Relaxed crystal structures

CuCd2InSe4 (Cm), relaxed in r2SCAN:
{"group": "Cm", "cell": {"a": 15.673, "b": 4.218, "c": 7.293, "beta": 117.74}, "sites": [["Cu", "2a", 0, 0, 0], ["Cd", "2a", 0.2475, 0, 0.8869], ["Cd", "2a", 0.7441, 0, 0.4124], ["In", "2a", 0.4998, 0, 0.4734], ["Se", "2a", 0.0542, 0, 0.7269], ["Se", "2a", 0.3114, 0, 0.2965], ["Se", "2a", 0.5543, 0, 0.187], ["Se", "2a", 0.8241, 0, 0.814]]}

CuZn2AlSe4 (Cm), relaxed in r2SCAN:
{"group": "Cm", "cell": {"a": 14.672, "b": 3.966, "c": 6.866, "beta": 117.12}, "sites": [["Cu", "2a", 0, 0, 0], ["Zn", "2a", 0.2502, 0, 0.895], ["Zn", "2a", 0.7522, 0, 0.4197], ["Al", "2a", 0.5039, 0, 0.4768], ["Se", "2a", 0.0589, 0, 0.7153], ["Se", "2a", 0.3178, 0, 0.3024], ["Se", "2a", 0.5665, 0, 0.2148], ["Se", "2a", 0.8173, 0, 0.8096]]}

CuCd2InSe4 (I-42m), relaxed in r2SCAN:
{"group": "I-42m", "cell": {"a": 5.951, "c": 12.033}, "sites": [["Cu", "2a", 0, 0, 0], ["Cd", "4d", 0, 0.5, 0.25], ["In", "2b", 0, 0, 0.5], ["Se", "8i", 0.2634, 0.2634, 0.3838]]}

CuCd2AlSe4 (Cm), relaxed in r2SCAN:
{"group": "Cm", "cell": {"a": 15.335, "b": 4.105, "c": 7.137, "beta": 116.61}, "sites": [["Cu", "2a", 0, 0, 0], ["Cd", "2a", 0.2395, 0, 0.8758], ["Cd", "2a", 0.7462, 0, 0.4126], ["Al", "2a", 0.4963, 0, 0.4609], ["Se", "2a", 0.0447, 0, 0.6889], ["Se", "2a", 0.321, 0, 0.2965], ["Se", "2a", 0.555, 0, 0.2011], ["Se", "2a", 0.8249, 0, 0.8144]]}

CuZn2InSe4 (Cm), relaxed in r2SCAN:
{"group": "Cm", "cell": {"a": 15.047, "b": 4.058, "c": 7.018, "beta": 117.88}, "sites": [["Cu", "2a", 0, 0, 0], ["Zn", "2a", 0.2564, 0, 0.9002], ["Zn", "2a", 0.7521, 0, 0.4182], ["In", "2a", 0.5077, 0, 0.481], ["Se", "2a", 0.0696, 0, 0.7465], ["Se", "2a", 0.3107, 0, 0.2978], ["Se", "2a", 0.5692, 0, 0.1981], ["Se", "2a", 0.8186, 0, 0.8084]]}

CuZn2AlSe4 (Pmn21), relaxed in r2SCAN:
{"group": "Pmn2_1", "cell": {"a": 7.938, "b": 6.851, "c": 6.531}, "sites": [["Zn", "4b", 0.2508, 0.3326, 0], ["Cu", "2a", 0, 0.8403, 0.0022], ["Al", "2a", 0, 0.1705, 0.4977], ["Se", "4b", 0.2506, 0.3286, 0.3768], ["Se", "2a", 0, 0.8414, 0.3715], ["Se", "2a", 0, 0.1687, 0.866]]}
